Relaxed point defects in PtB (R-3m)

Each is one defect in a periodic cell, named by the atoms that it adds and removes. Nearby atoms may have rearranged, and its site needn't be the most stable one. Unless it was free, the lattice is the bulk crystal's, which may come from another functional.

Ga in place of one B atom (B35GaPt36), relaxed in r2SCAN:
72
Lattice="7.6975 0.8888 5.6706 3.079 7.1106 -5.6706 0 8.8883 5.6706" pbc="T T T"
Pt 4.645 7.995 -4.012
Pt 1.542 4.442 -1.651
Pt 6.156 7.116 -1.678
Pt 4.616 9.775 -1.657
Pt 3.035 12.429 -1.598
Pt 3.079 7.113 -1.542
B 3.081 3.592 -0.453
B 1.475 6.186 -0.457
B 4.687 6.191 -0.462
B 7.706 6.225 -0.518
B 6.161 8.889 -0.516
B 3.07 8.964 -0.462
B 4.624 11.574 -0.514
B 3.075 14.231 -0.503
B 6.229 7.1 0.449
B 9.292 7.133 0.449
B 6.191 12.478 0.427
B 1.51 4.401 0.484
B 4.656 4.406 0.462
B 4.646 9.838 0.467
B 7.693 9.763 0.478
B 3.065 12.46 0.523
Ga 3.08 7.111 0.948
Pt 6.19 3.456 1.638
Pt 7.812 6.227 1.633
Pt 6.142 8.868 1.619
Pt 9.235 8.893 1.648
Pt 7.68 11.541 1.626
Pt 4.678 11.645 1.634
Pt 6.148 14.234 1.609
Pt 3.092 3.612 1.67
Pt 3.107 14.244 1.651
Pt 1.157 6.026 1.764
Pt 4.998 6.02 1.763
Pt 3.076 9.32 1.758
Pt 4.641 2.652 4.011
Pt 7.701 2.66 4.002
Pt 3.094 5.305 3.985
Pt 1.508 8.024 3.993
Pt 4.642 8.027 3.967
Pt 7.707 7.989 3.991
Pt 6.152 10.671 3.986
Pt 9.224 10.662 4.006
Pt 4.61 13.337 4.003
Pt 7.677 13.333 3.993
Pt 6.207 5.3 4.062
Pt 3.072 10.716 4.066
B 3.078 7.12 5.103
B 6.14 7.104 5.147
B 6.173 1.76 5.17
B 4.631 4.433 5.157
B 7.72 4.406 5.211
B 1.542 9.784 5.183
B 4.613 9.787 5.157
B 7.685 9.763 5.152
B 6.153 12.429 5.162
B 9.19 12.441 5.191
B 7.714 2.615 6.135
B 1.548 8.015 6.122
B 4.571 8.013 6.082
B 7.62 7.981 6.117
B 6.16 10.61 6.116
B 9.199 10.715 6.134
B 7.669 13.338 6.125
B 6.166 5.299 6.185
B 3.083 10.712 6.191
Pt 7.671 4.34 7.346
Pt 6.038 7.102 7.297
Pt 7.704 9.745 7.295
Pt 4.61 9.763 7.299
Pt 9.177 12.516 7.333
Pt 6.152 8.881 9.658
